Relaxed structures from a DFT study of CH3Cl adsorbed on Si-terminated C54-TiSi2(111)

They can include metastable forms and reference structures, such as a clean host or a free molecule. Learned potentials proposed many of the starting structures, and made any amorphous part.

A slab (CClH3Si48Ti24), relaxed in rev-vdW-DF2 with the first 30 atoms held:
77
Lattice="11.8869 0 0 -3.2621 11.4608 0 0 0 25" pbc="T T F"
Si 0.07 2.651 6
Si 6.014 2.651 6
Si 2.945 6.471 6
Si 8.889 6.471 6
Si -0.123 10.292 6
Si 5.82 10.292 6
Si 3.042 1.896 6.934
Si 8.986 1.896 6.934
Si -0.026 5.716 6.934
Si 5.917 5.716 6.934
Si 2.849 9.536 6.934
Si 8.792 9.536 6.934
Ti 5.072 0.384 7.256
Ti 11.016 0.384 7.256
Ti 2.004 4.204 7.256
Ti 7.947 4.204 7.256
Ti -1.065 8.024 7.256
Ti 4.879 8.024 7.256
Ti -0.968 3.448 8.19
Ti 4.975 3.448 8.19
Ti 1.907 7.269 8.19
Ti 7.85 7.269 8.19
Ti -1.162 11.089 8.19
Ti 4.782 11.089 8.19
Si 1.062 1.936 8.512
Si 7.005 1.936 8.512
Si 3.937 5.757 8.512
Si 9.88 5.757 8.512
Si 0.868 9.577 8.512
Si 6.812 9.577 8.512
Si 3.997 1.21 9.457
Si 9.939 1.211 9.456
Si 0.922 5.037 9.459
Si 6.873 5.033 9.454
Si -2.155 8.864 9.457
Si 3.801 8.853 9.456
Si 8.86 3.448 9.727
Si 2.916 3.452 9.734
Si -0.171 7.291 9.738
Si 5.796 7.278 9.738
Si 2.729 11.094 9.728
Si 8.67 11.101 9.742
Si -0.054 2.697 10.543
Si 5.893 2.698 10.539
Si 2.846 6.539 10.547
Si 8.774 6.535 10.514
Si -0.25 10.336 10.514
Si 5.703 10.341 10.54
Ti 1.991 1.183 11.131
Ti 7.934 1.182 11.118
Ti -1.085 5.001 11.125
Ti 4.869 4.999 11.119
Ti 1.798 8.837 11.135
Ti 7.74 8.82 11.142
Ti 4.953 0.471 11.882
Ti 10.856 0.45 11.898
Ti 1.866 4.253 11.905
Ti 7.789 4.257 11.887
Ti 4.722 8.091 11.899
Ti -1.19 8.085 12.014
Si 0.79 6.549 12.148
Si 3.815 2.747 12.258
Si 9.749 2.75 12.254
Si 6.65 6.562 12.268
Si -2.353 10.401 12.282
Si 3.611 10.395 12.27
Si 8.968 6.38 12.848
Si -0.027 10.367 12.845
Si 0.198 2.607 12.903
Si 6.152 2.608 12.903
Si 3.107 6.386 12.912
Si 5.944 10.246 12.902
Cl -0.904 7.702 14.835
H 1.434 8.183 14.912
C 0.605 8.357 15.607
H 0.456 9.426 15.789
H 0.74 7.806 16.542

A slab (CClH3Si48Ti24), relaxed in rev-vdW-DF2 with the first 30 atoms held:
77
Lattice="11.8869 0 0 -3.2621 11.4608 0 0 0 25" pbc="T T F"
Si 0.07 2.651 6
Si 6.014 2.651 6
Si 2.945 6.471 6
Si 8.889 6.471 6
Si -0.123 10.292 6
Si 5.82 10.292 6
Si 3.042 1.896 6.934
Si 8.986 1.896 6.934
Si -0.026 5.716 6.934
Si 5.917 5.716 6.934
Si 2.849 9.536 6.934
Si 8.792 9.536 6.934
Ti 5.072 0.384 7.256
Ti 11.016 0.384 7.256
Ti 2.004 4.204 7.256
Ti 7.947 4.204 7.256
Ti -1.065 8.024 7.256
Ti 4.879 8.024 7.256
Ti -0.968 3.448 8.19
Ti 4.975 3.448 8.19
Ti 1.907 7.269 8.19
Ti 7.85 7.269 8.19
Ti -1.162 11.089 8.19
Ti 4.782 11.089 8.19
Si 1.062 1.936 8.512
Si 7.005 1.936 8.512
Si 3.937 5.757 8.512
Si 9.88 5.757 8.512
Si 0.868 9.577 8.512
Si 6.812 9.577 8.512
Si 3.997 1.211 9.458
Si 9.942 1.211 9.459
Si 0.929 5.031 9.458
Si 6.872 5.03 9.459
Si -2.14 8.85 9.457
Si 3.805 8.851 9.457
Si 2.92 3.453 9.736
Si 8.864 3.453 9.735
Si -0.148 7.272 9.733
Si 5.796 7.272 9.735
Si 2.725 11.093 9.732
Si 8.671 11.093 9.735
Si -0.049 2.704 10.538
Si 5.895 2.702 10.54
Si 2.827 6.521 10.54
Si 8.769 6.522 10.538
Si -0.247 10.345 10.543
Si 5.704 10.344 10.54
Ti 1.991 1.186 11.124
Ti 7.937 1.183 11.126
Ti -1.076 5.004 11.128
Ti 4.868 5.003 11.128
Ti 1.798 8.823 11.123
Ti 7.745 8.825 11.128
Ti 4.922 0.445 11.9
Ti 10.873 0.447 11.901
Ti 1.858 4.272 11.901
Ti 7.799 4.268 11.901
Ti -1.214 8.089 11.895
Ti 4.733 8.09 11.898
Si 3.617 10.393 12.246
Si 9.753 2.749 12.261
Si 3.807 2.75 12.261
Si 0.739 6.574 12.258
Si 6.682 6.571 12.265
Si -2.315 10.392 12.263
Si 0.202 2.606 12.897
Si 6.143 2.6 12.899
Si 3.07 6.438 12.902
Si 9.018 6.426 12.898
Si 0.025 10.225 12.909
Si 5.954 10.242 12.899
H 2.665 10.518 15.328
H 3.563 8.969 15.5
Cl 1.215 8.675 15.711
C 2.751 9.587 15.899
H 2.899 9.792 16.964

A slab (CClH3Si48Ti24), relaxed in rev-vdW-DF2 with the first 30 atoms held:
77
Lattice="11.8869 0 0 -3.2621 11.4608 0 0 0 25" pbc="T T F"
Si 0.07 2.651 6
Si 6.014 2.651 6
Si 2.945 6.471 6
Si 8.889 6.471 6
Si -0.123 10.292 6
Si 5.82 10.292 6
Si 3.042 1.896 6.934
Si 8.986 1.896 6.934
Si -0.026 5.716 6.934
Si 5.917 5.716 6.934
Si 2.849 9.536 6.934
Si 8.792 9.536 6.934
Ti 5.072 0.384 7.256
Ti 11.016 0.384 7.256
Ti 2.004 4.204 7.256
Ti 7.947 4.204 7.256
Ti -1.065 8.024 7.256
Ti 4.879 8.024 7.256
Ti -0.968 3.448 8.19
Ti 4.975 3.448 8.19
Ti 1.907 7.269 8.19
Ti 7.85 7.269 8.19
Ti -1.162 11.089 8.19
Ti 4.782 11.089 8.19
Si 1.062 1.936 8.512
Si 7.005 1.936 8.512
Si 3.937 5.757 8.512
Si 9.88 5.757 8.512
Si 0.868 9.577 8.512
Si 6.812 9.577 8.512
Si 3.985 1.222 9.457
Si 9.938 1.212 9.457
Si 0.928 5.031 9.456
Si 6.872 5.029 9.456
Si -2.139 8.852 9.456
Si 3.798 8.857 9.459
Si 2.919 3.459 9.739
Si 8.866 3.452 9.728
Si -0.151 7.269 9.726
Si 5.791 7.271 9.733
Si 2.711 11.108 9.745
Si 8.67 11.099 9.737
Si -0.045 2.7 10.542
Si 5.885 2.696 10.521
Si 2.821 6.52 10.543
Si 8.768 6.519 10.54
Si -0.237 10.357 10.506
Si 5.715 10.357 10.544
Ti 1.993 1.18 11.142
Ti 7.935 1.197 11.137
Ti -1.077 5.002 11.117
Ti 4.866 5.005 11.126
Ti 1.79 8.824 11.132
Ti 7.739 8.818 11.12
Ti 10.861 0.452 11.899
Ti 1.849 4.27 11.899
Ti 7.828 4.289 11.883
Ti -1.224 8.074 11.888
Ti 4.74 8.077 11.903
Ti 4.941 0.445 12.003
Si 3.654 10.373 12.177
Si 3.801 2.765 12.269
Si 9.752 2.755 12.268
Si 0.738 6.567 12.252
Si 6.689 6.567 12.257
Si -2.362 10.38 12.263
Si -0.04 10.195 12.835
Si 0.198 2.606 12.903
Si 6.131 2.711 12.858
Si 3.075 6.428 12.902
Si 9.024 6.427 12.905
Si 5.972 10.222 12.909
Cl 5.365 0.224 14.835
H 3.066 0.549 15.355
H 3.997 2.095 15.368
C 3.99 1.044 15.676
H 4.158 0.935 16.751

A slab (CClH3Si48Ti24), relaxed in rev-vdW-DF2 with the first 30 atoms held:
77
Lattice="11.8869 0 0 -3.2621 11.4608 0 0 0 25" pbc="T T F"
Si 0.07 2.651 6
Si 6.014 2.651 6
Si 2.945 6.471 6
Si 8.889 6.471 6
Si -0.123 10.292 6
Si 5.82 10.292 6
Si 3.042 1.896 6.934
Si 8.986 1.896 6.934
Si -0.026 5.716 6.934
Si 5.917 5.716 6.934
Si 2.849 9.536 6.934
Si 8.792 9.536 6.934
Ti 5.072 0.384 7.256
Ti 11.016 0.384 7.256
Ti 2.004 4.204 7.256
Ti 7.947 4.204 7.256
Ti -1.065 8.024 7.256
Ti 4.879 8.024 7.256
Ti -0.968 3.448 8.19
Ti 4.975 3.448 8.19
Ti 1.907 7.269 8.19
Ti 7.85 7.269 8.19
Ti -1.162 11.089 8.19
Ti 4.782 11.089 8.19
Si 1.062 1.936 8.512
Si 7.005 1.936 8.512
Si 3.937 5.757 8.512
Si 9.88 5.757 8.512
Si 0.868 9.577 8.512
Si 6.812 9.577 8.512
Si 3.997 1.21 9.457
Si 9.942 1.21 9.457
Si 0.93 5.032 9.459
Si 6.872 5.031 9.458
Si -2.14 8.851 9.459
Si 3.804 8.852 9.458
Si 2.921 3.452 9.735
Si 8.862 3.452 9.732
Si -0.148 7.273 9.735
Si 5.795 7.274 9.736
Si 2.727 11.092 9.734
Si 8.671 11.093 9.736
Si -0.046 2.704 10.54
Si 5.89 2.705 10.542
Si 2.826 6.524 10.538
Si 8.77 6.523 10.54
Si -0.243 10.342 10.538
Si 5.702 10.341 10.54
Ti 1.995 1.184 11.128
Ti 7.935 1.183 11.123
Ti -1.075 5.004 11.126
Ti 4.866 5.006 11.124
Ti 1.799 8.825 11.128
Ti 7.743 8.824 11.129
Ti 4.923 0.448 11.895
Ti 10.87 0.45 11.898
Ti 1.861 4.267 11.901
Ti 7.797 4.266 11.899
Ti -1.213 8.088 11.901
Ti 4.732 8.093 11.901
Si 9.754 2.753 12.245
Si 3.822 2.752 12.264
Si 0.741 6.57 12.261
Si 6.682 6.571 12.261
Si -2.33 10.392 12.265
Si 3.613 10.395 12.259
Si 0.204 2.602 12.899
Si 6.162 2.585 12.908
Si 3.077 6.426 12.897
Si 9.018 6.42 12.899
Si 0.006 10.246 12.898
Si 5.944 10.259 12.903
H 8.773 2.943 15.33
H 9.683 1.401 15.497
Cl 7.338 1.088 15.718
C 8.869 2.012 15.9
H 9.019 2.218 16.964

A slab (CClH3Si48Ti24), relaxed in rev-vdW-DF2 with the first 30 atoms held:
77
Lattice="11.8869 0 0 -3.2621 11.4608 0 0 0 25" pbc="T T F"
Si 0.07 2.651 6
Si 6.014 2.651 6
Si 2.945 6.471 6
Si 8.889 6.471 6
Si -0.123 10.292 6
Si 5.82 10.292 6
Si 3.042 1.896 6.934
Si 8.986 1.896 6.934
Si -0.026 5.716 6.934
Si 5.917 5.716 6.934
Si 2.849 9.536 6.934
Si 8.792 9.536 6.934
Ti 5.072 0.384 7.256
Ti 11.016 0.384 7.256
Ti 2.004 4.204 7.256
Ti 7.947 4.204 7.256
Ti -1.065 8.024 7.256
Ti 4.879 8.024 7.256
Ti -0.968 3.448 8.19
Ti 4.975 3.448 8.19
Ti 1.907 7.269 8.19
Ti 7.85 7.269 8.19
Ti -1.162 11.089 8.19
Ti 4.782 11.089 8.19
Si 1.062 1.936 8.512
Si 7.005 1.936 8.512
Si 3.937 5.757 8.512
Si 9.88 5.757 8.512
Si 0.868 9.577 8.512
Si 6.812 9.577 8.512
Si 3.983 1.223 9.457
Si 9.94 1.214 9.456
Si 0.928 5.031 9.457
Si 6.87 5.03 9.457
Si -2.14 8.852 9.455
Si 3.796 8.857 9.459
Si 2.921 3.46 9.743
Si 8.866 3.454 9.728
Si -0.151 7.267 9.727
Si 5.791 7.272 9.736
Si 2.704 11.11 9.734
Si 8.671 11.099 9.739
Si -0.045 2.701 10.541
Si 5.887 2.694 10.523
Si 2.822 6.52 10.546
Si 8.767 6.518 10.539
Si -0.243 10.351 10.503
Si 5.723 10.358 10.545
Ti 1.994 1.177 11.145
Ti 7.938 1.196 11.132
Ti -1.077 5.003 11.118
Ti 4.867 5.004 11.133
Ti 1.788 8.824 11.128
Ti 7.741 8.817 11.12
Ti 10.856 0.453 11.898
Ti 1.847 4.271 11.901
Ti 7.827 4.292 11.883
Ti -1.223 8.08 11.887
Ti 4.739 8.077 11.905
Ti 4.944 0.445 12.002
Si 3.663 10.377 12.137
Si 3.792 2.762 12.279
Si 9.748 2.757 12.268
Si 0.738 6.572 12.257
Si 6.688 6.569 12.264
Si -2.373 10.38 12.271
Si -0.055 10.226 12.831
Si 0.194 2.607 12.902
Si 6.128 2.714 12.863
Si 3.076 6.426 12.907
Si 9.025 6.432 12.903
Si 5.971 10.223 12.913
Cl 5.427 0.323 14.875
H 2.632 9.444 14.884
C 2.139 10.119 15.593
H 1.094 9.835 15.749
H 2.685 10.177 16.539
